Relaxed surfaces of ScPtZn2 (Fm-3m)

Miller indices refer to the conventional cell with roughly a = 6.3 Å. A slab's termination, or an adsorbate's site, needn't be the most stable one. Unless it was free, the lattice is the bulk crystal's, which may come from another functional.

A (311) slab (14 Pt, 14 Sc and 28 Zn atoms), relaxed in r2SCAN with the first 22 atoms held:
56
Lattice="7.6517 0 0 2.5506 8.4593 0 0 0 28.0861" pbc="T T F"
Zn 6.376 2.692 11.688
Zn 7.652 6.921 11.688
Pt 3.826 3.461 12.159
Pt 5.101 7.69 12.159
Zn 0 0 12.63
Zn 1.275 4.23 12.63
Sc 5.101 0.769 13.101
Sc 6.376 4.999 13.101
Zn 2.551 1.538 13.572
Zn 3.826 5.768 13.572
Pt 7.652 2.307 14.043
Pt 8.927 6.537 14.043
Zn 5.101 3.076 14.514
Zn 6.376 7.306 14.514
Sc 2.551 3.845 14.985
Sc 3.826 8.075 14.985
Zn 6.376 0.385 15.456
Zn 7.652 4.614 15.456
Pt 3.826 1.154 15.927
Pt 5.101 5.383 15.927
Zn 1.275 1.923 16.398
Zn 2.551 6.152 16.398
Sc 2.939 8.389 7.641
Zn 5.228 0.853 8.07
Zn 6.342 4.896 8.119
Zn 1.818 4.039 8.54
Pt 2.381 1.495 8.632
Pt 3.735 5.899 8.605
Zn 8.697 6.551 8.577
Zn 7.279 2.457 8.738
Sc 6.106 7.419 9.16
Sc 4.458 3.256 9.313
Zn 3.687 8.109 10.137
Pt 6.356 0.359 10.384
Pt 7.596 4.654 10.378
Zn 3.863 1.087 10.815
Zn 5.126 5.447 10.817
Sc 1.367 2.187 11.006
Sc 2.452 5.873 10.983
Sc 6.285 2.427 17.08
Sc 7.75 7.2 17.103
Zn 3.789 3.527 17.271
Zn 5.077 7.626 17.269
Pt 1.296 4.255 17.702
Pt 2.607 8.42 17.708
Zn 6.515 4.965 17.949
Sc 3.194 1.358 18.773
Sc 4.097 5.654 18.926
Zn 8.025 2.158 19.348
Zn 5.834 0.575 19.546
Pt 5.27 3.119 19.454
Zn 9.157 6.523 19.509
Pt 6.467 7.175 19.481
Zn 2.424 3.761 20.016
Zn 3.86 8.177 19.967
Sc 7.264 4.685 20.445

A (311) slab (7 Pt, 7 Sc and 14 Zn atoms), relaxed in r2SCAN with the first 10 atoms held:
28
Lattice="4.4177 0 0 -2.2089 7.326 0 0 0 27.6151" pbc="T T F"
Zn 0 5.328 11.688
Pt 0 2.664 12.159
Zn 0 0 12.63
Sc 2.209 4.662 13.101
Zn 2.209 1.998 13.572
Pt 0 6.66 14.043
Zn 0 3.996 14.514
Sc 0 1.332 14.985
Zn 2.209 5.994 15.456
Pt 2.209 3.33 15.927
Sc 0 0.866 7.392
Zn 2.209 5.171 7.966
Pt 2.209 2.024 8.536
Zn 0 6.664 8.61
Sc 0 3.857 9.053
Zn 0 1.342 9.944
Pt 2.209 6.051 10.374
Zn 2.209 3.401 10.747
Sc 2.209 0.627 11.192
Zn 2.209 0.778 16.513
Sc 0 5.383 17.117
Zn 0 2.695 17.228
Pt 0 0.083 17.624
Sc 2.209 2.868 18.764
Zn 0 7.264 19.337
Pt 0 4.27 19.472
Zn 2.209 5.664 19.507
Zn 0 1.432 19.836

A (331) slab (16 Pt, 16 Sc and 32 Zn atoms), relaxed in r2SCAN with the first 22 atoms held:
64
Lattice="8.8355 0 0 2.2089 9.6282 0 0 0 26.3664" pbc="T T F"
Zn 2.209 2.534 11.392
Zn 6.627 2.534 11.392
Sc 4.418 1.013 11.75
Sc 8.835 1.013 11.75
Zn 4.418 9.121 12.108
Zn 8.835 9.121 12.108
Pt 2.209 7.601 12.467
Pt 6.627 7.601 12.467
Zn 4.418 6.081 12.825
Zn 8.835 6.081 12.825
Sc 2.209 4.561 13.183
Sc 6.627 4.561 13.183
Zn 4.418 3.04 13.542
Zn 8.835 3.04 13.542
Pt 2.209 1.52 13.9
Pt 6.627 1.52 13.9
Zn 0 0 14.258
Zn 4.418 0 14.258
Sc 4.418 8.108 14.617
Sc 8.835 8.108 14.617
Zn 2.209 6.588 14.975
Zn 6.627 6.588 14.975
Zn 8.768 7.088 7.215
Zn 4.326 5.536 7.515
Sc 10.689 9.484 7.83
Zn 4.597 8.276 7.954
Pt 2.2 6.7 8.347
Pt 6.61 6.41 8.403
Zn 8.847 4.825 8.632
Zn 4.504 1.268 8.664
Sc 2.67 3.437 8.882
Sc 6.142 3.617 8.893
Zn 8.801 2.299 9.174
Pt 2.071 0.694 9.501
Pt 6.754 0.552 9.686
Zn 6.426 8.659 9.845
Sc 8.833 7.343 10.021
Sc 4.452 6.641 10.143
Zn 2.458 8.546 10.167
Zn 2.029 5.519 10.687
Zn 6.845 5.54 10.783
Pt 4.409 4.023 11.035
Pt 8.846 3.992 11.192
Pt 8.825 5.129 15.174
Pt 4.427 5.099 15.332
Zn 1.99 3.581 15.584
Zn 6.806 3.602 15.68
Zn 6.377 0.576 16.199
Sc 4.383 2.48 16.223
Sc 8.838 1.778 16.346
Zn 2.41 0.462 16.522
Pt 2.081 8.57 16.681
Pt 6.764 8.428 16.865
Zn 8.87 6.823 17.193
Sc 2.693 5.504 17.473
Sc 6.166 5.684 17.485
Zn 8.824 4.296 17.734
Zn 4.331 7.853 17.702
Pt 6.635 2.422 18.02
Pt 2.226 2.711 17.963
Zn 4.239 0.845 18.412
Sc 9.191 9.266 18.536
Zn 4.509 3.586 18.852
Zn 8.902 2.034 19.151

A (111) slab (8 Pt, 8 Sc and 16 Zn atoms), relaxed in r2SCAN with the first 14 atoms held:
32
Lattice="4.4177 0 0 0 7.6517 0 0 0 29.3282" pbc="T T F"
Zn 2.209 1.275 11.959
Zn 0 5.101 11.959
Pt 0 0 12.861
Pt 2.209 3.826 12.861
Zn 0 2.551 13.762
Zn 2.209 6.376 13.762
Sc 2.209 1.275 14.664
Sc 0 5.101 14.664
Zn 0 0 15.566
Zn 2.209 3.826 15.566
Pt 0 2.551 16.468
Pt 2.209 6.376 16.468
Zn 2.209 1.275 17.369
Zn 0 5.101 17.369
Sc 0 7.544 7.805
Zn 2.209 5.857 8.096
Zn 0 2.63 8.275
Pt 2.209 0.998 9.065
Zn 2.209 3.575 9.273
Pt 0 5.086 9.293
Zn 0 0.048 10.367
Sc 2.209 6.136 10.813
Sc 0 2.704 11.004
Sc 2.209 3.672 18.324
Sc 0 0.241 18.516
Zn 2.209 6.329 18.961
Pt 2.209 1.29 20.035
Zn 0 2.801 20.056
Pt 0 5.379 20.263
Zn 2.209 3.747 21.053
Zn 0 0.52 21.232
Sc 2.209 6.485 21.524

A (110) slab (7 Pt, 7 Sc and 14 Zn atoms), relaxed in r2SCAN with the first 12 atoms held:
28
Lattice="4.4177 0 0 0 6.2476 0 0 0 28.1532" pbc="T T F"
Sc 0 0 11.868
Zn 2.209 1.562 11.868
Pt 0 3.124 11.868
Zn 2.209 4.686 11.868
Pt 2.209 0 14.077
Zn 0 1.562 14.077
Sc 2.209 3.124 14.077
Zn 0 4.686 14.077
Sc 0 0 16.285
Zn 2.209 1.562 16.285
Pt 0 3.124 16.285
Zn 2.209 4.686 16.285
Zn 2.209 1.721 7.124
Zn 2.209 4.527 7.124
Sc 0 0 7.514
Pt 0 3.124 7.651
Sc 2.209 3.124 9.513
Pt 2.209 0 9.636
Zn 0 1.53 9.736
Zn 0 4.718 9.736
Zn 0 1.53 18.417
Zn 0 4.718 18.417
Pt 2.209 0 18.517
Sc 2.209 3.124 18.64
Pt 0 3.124 20.503
Sc 0 0 20.639
Zn 2.209 1.721 21.029
Zn 2.209 4.527 21.029

A (211) slab (8 Pt, 8 Sc and 16 Zn atoms), relaxed in r2SCAN with the first 16 atoms held:
32
Lattice="4.4177 0 0 0 10.8212 0 0 0 23.827" pbc="T T F"
Sc 0 0 10.001
Zn 0 2.705 10.001
Pt 0 5.411 10.001
Zn 0 8.116 10.001
Pt 2.209 1.804 11.276
Zn 2.209 4.509 11.276
Sc 2.209 7.214 11.276
Zn 2.209 9.919 11.276
Zn 0 0.902 12.551
Sc 0 3.607 12.551
Zn 0 6.312 12.551
Pt 0 9.018 12.551
Sc 2.209 0 13.826
Zn 2.209 2.705 13.826
Pt 2.209 5.411 13.826
Zn 2.209 8.116 13.826
Zn 0 9.538 7.486
Sc 0 6.845 7.584
Zn 2.209 10.699 7.61
Pt 0 1.336 7.72
Zn 0 4.049 7.679
Pt 2.209 8.29 8.474
Sc 2.209 2.581 8.557
Zn 2.209 5.522 8.631
Zn 0 5.299 15.196
Sc 0 8.24 15.27
Pt 0 2.532 15.353
Zn 2.209 6.772 16.148
Pt 2.209 9.485 16.107
Zn 0 0.122 16.217
Sc 2.209 3.976 16.243
Zn 2.209 1.283 16.341

A (100) slab (10 Pt, 10 Sc and 20 Zn atoms), relaxed in r2SCAN with the first 20 atoms held:
40
Lattice="4.4177 0 0 0 8.8355 0 0 0 30.519" pbc="T T F"
Zn 2.209 0 12.136
Zn 0 2.209 12.136
Zn 2.209 4.418 12.136
Zn 0 6.627 12.136
Sc 0 0 13.698
Pt 2.209 2.209 13.698
Sc 0 4.418 13.698
Pt 2.209 6.627 13.698
Zn 2.209 0 15.26
Zn 0 2.209 15.26
Zn 2.209 4.418 15.26
Zn 0 6.627 15.26
Pt 0 0 16.821
Sc 2.209 2.209 16.821
Pt 0 4.418 16.821
Sc 2.209 6.627 16.821
Zn 2.209 0 18.383
Zn 0 2.209 18.383
Zn 2.209 4.418 18.383
Zn 0 6.627 18.383
Pt 2.209 6.532 7.824
Sc 0 8.009 7.949
Zn 0 5.21 8.233
Zn 2.209 4.057 8.654
Zn 2.209 0.302 8.9
Zn 0 2.221 8.944
Sc 2.209 6.635 10.323
Pt 0 0.047 10.549
Sc 2.209 2.249 10.658
Pt 0 4.304 10.658
Sc 0 4.454 19.862
Pt 2.209 6.507 19.872
Pt 2.209 2.25 19.966
Sc 0 0.017 20.195
Zn 0 2.516 21.628
Zn 2.209 4.417 21.578
Zn 0 6.274 21.852
Zn 2.209 7.418 22.293
Sc 2.209 1.385 22.568
Pt 0 8.744 22.698

A (210) slab (16 Pt, 16 Sc and 32 Zn atoms), relaxed in r2SCAN with the first 20 atoms held:
64
Lattice="7.6517 0 0 -2.5506 11.4065 0 0 0 26.0761" pbc="T T F"
Zn 0 1.711 11.641
Zn 1.275 4.563 11.641
Zn 2.551 7.414 11.641
Zn 3.826 10.266 11.641
Sc 5.101 1.141 12.34
Pt 6.376 3.992 12.34
Sc 0 6.844 12.34
Pt 1.275 9.696 12.34
Zn 2.551 0.57 13.038
Zn 3.826 3.422 13.038
Zn 5.101 6.274 13.038
Zn -1.275 9.125 13.038
Pt 0 0 13.737
Sc 1.275 2.852 13.737
Pt 2.551 5.703 13.737
Sc 3.826 8.555 13.737
Zn 6.376 2.281 14.435
Zn 0 5.133 14.435
Zn 1.275 7.985 14.435
Zn 2.551 10.836 14.435
Zn -0.135 4.886 7.496
Zn 6.299 2.347 7.705
Zn 0.702 0.74 7.943
Zn 2.521 4.818 7.993
Sc -0.87 7.531 8.168
Pt 5.072 4.541 8.293
Sc 3.464 2.031 8.431
Pt -0.195 10.32 8.488
Zn 4 6.975 8.644
Zn 4.937 9.572 8.689
Sc 2.314 9.087 9.341
Sc 0.587 3.171 9.456
Pt 6.362 0.465 9.59
Pt 1.273 6.438 9.558
Zn -1.144 5.564 10.21
Zn 3.896 0.013 10.262
Zn 5.403 2.834 10.25
Zn -0.088 8.608 10.441
Sc 3.778 5.038 10.666
Sc -1.316 10.992 10.723
Pt 2.632 2.277 10.976
Pt 5.112 7.888 11
Pt 3.744 1.715 15.1
Pt -1.286 7.511 15.076
Sc 5.142 4.407 15.353
Sc 0.048 10.361 15.41
Zn 3.914 6.791 15.635
Zn 0.973 1.158 15.826
Zn 2.481 3.979 15.814
Zn 4.97 9.834 15.867
Pt 0.014 3.528 16.486
Pt 2.553 8.961 16.518
Sc 5.789 0.821 16.62
Sc 1.512 6.312 16.736
Zn -1.111 5.827 17.387
Zn -0.174 8.424 17.432
Sc 2.913 1.961 17.645
Pt 4.021 5.079 17.588
Pt -1.246 10.858 17.783
Sc 4.696 7.868 17.908
Zn 5.674 3.252 18.133
Zn 1.305 10.581 18.083
Zn 0.078 1.645 18.371
Zn 3.961 10.513 18.58

A (221) slab (20 Pt, 20 Sc and 40 Zn atoms), relaxed in r2SCAN with the first 28 atoms held:
80
Lattice="8.8355 0 0 0 13.2532 0 0 0 25.3127" pbc="T T F"
Pt 0 4.418 11.094
Pt 4.418 4.418 11.094
Sc 2.209 11.044 11.094
Sc 6.627 11.044 11.094
Zn 2.209 2.945 11.615
Zn 6.627 2.945 11.615
Zn 0 9.572 11.615
Zn 4.418 9.572 11.615
Sc 0 1.473 12.136
Sc 4.418 1.473 12.136
Pt 2.209 8.099 12.136
Pt 6.627 8.099 12.136
Zn 2.209 0 12.656
Zn 6.627 0 12.656
Zn 0 6.627 12.656
Zn 4.418 6.627 12.656
Sc 2.209 5.154 13.177
Sc 6.627 5.154 13.177
Pt 0 11.781 13.177
Pt 4.418 11.781 13.177
Zn 0 3.681 13.698
Zn 4.418 3.681 13.698
Zn 2.209 10.308 13.698
Zn 6.627 10.308 13.698
Pt 2.209 2.209 14.218
Pt 6.627 2.209 14.218
Sc 0 8.835 14.218
Sc 4.418 8.835 14.218
Zn 4.494 5.75 7.446
Zn 8.728 8.274 7.556
Zn 2.544 1.032 7.823
Zn 6.838 10.715 7.846
Sc 5.155 12.883 8.042
Pt 2.123 6.578 8.241
Sc 8.647 13.023 8.167
Pt 6.81 6.514 8.261
Zn 2.439 11.765 8.327
Zn 0.041 4.978 8.384
Zn 2.385 9.135 8.635
Sc 2.599 3.887 8.935
Sc 6.336 3.812 9.009
Pt 0.191 10.427 9.123
Pt 4.581 10.439 9.194
Zn 4.403 1.932 9.429
Zn 0.063 2.377 9.377
Zn 6.669 8.803 9.492
Sc 4.334 7.298 9.779
Pt 6.74 0.779 9.953
Sc 0.184 7.347 10.02
Pt 2.077 0.751 10.268
Zn 4.397 12.611 10.6
Zn 2.25 5.846 10.708
Zn 6.64 5.938 10.692
Zn 8.813 12.518 10.706
Zn 4.404 0.689 14.62
Zn 8.794 0.781 14.605
Zn 2.232 7.362 14.607
Zn 6.647 7.269 14.713
Pt 0.132 5.875 15.044
Sc 2.024 12.533 15.293
Pt 4.305 5.848 15.36
Sc 6.71 12.582 15.533
Zn 4.375 11.076 15.821
Zn 2.146 4.249 15.936
Zn 6.641 4.695 15.884
Pt 6.463 9.44 16.119
Pt 2.018 9.453 16.19
Sc 4.708 2.815 16.304
Sc 8.445 2.74 16.378
Zn 8.66 10.745 16.678
Zn 2.168 1.648 16.929
Zn 8.605 8.115 16.986
Pt 0.086 0.049 17.072
Pt 4.234 0.113 17.051
Sc 2.398 6.857 17.145
Sc 5.889 6.996 17.271
Zn 8.5 5.594 17.49
Zn 4.206 9.165 17.467
Zn 2.317 11.606 17.757
Zn 6.55 0.876 17.867
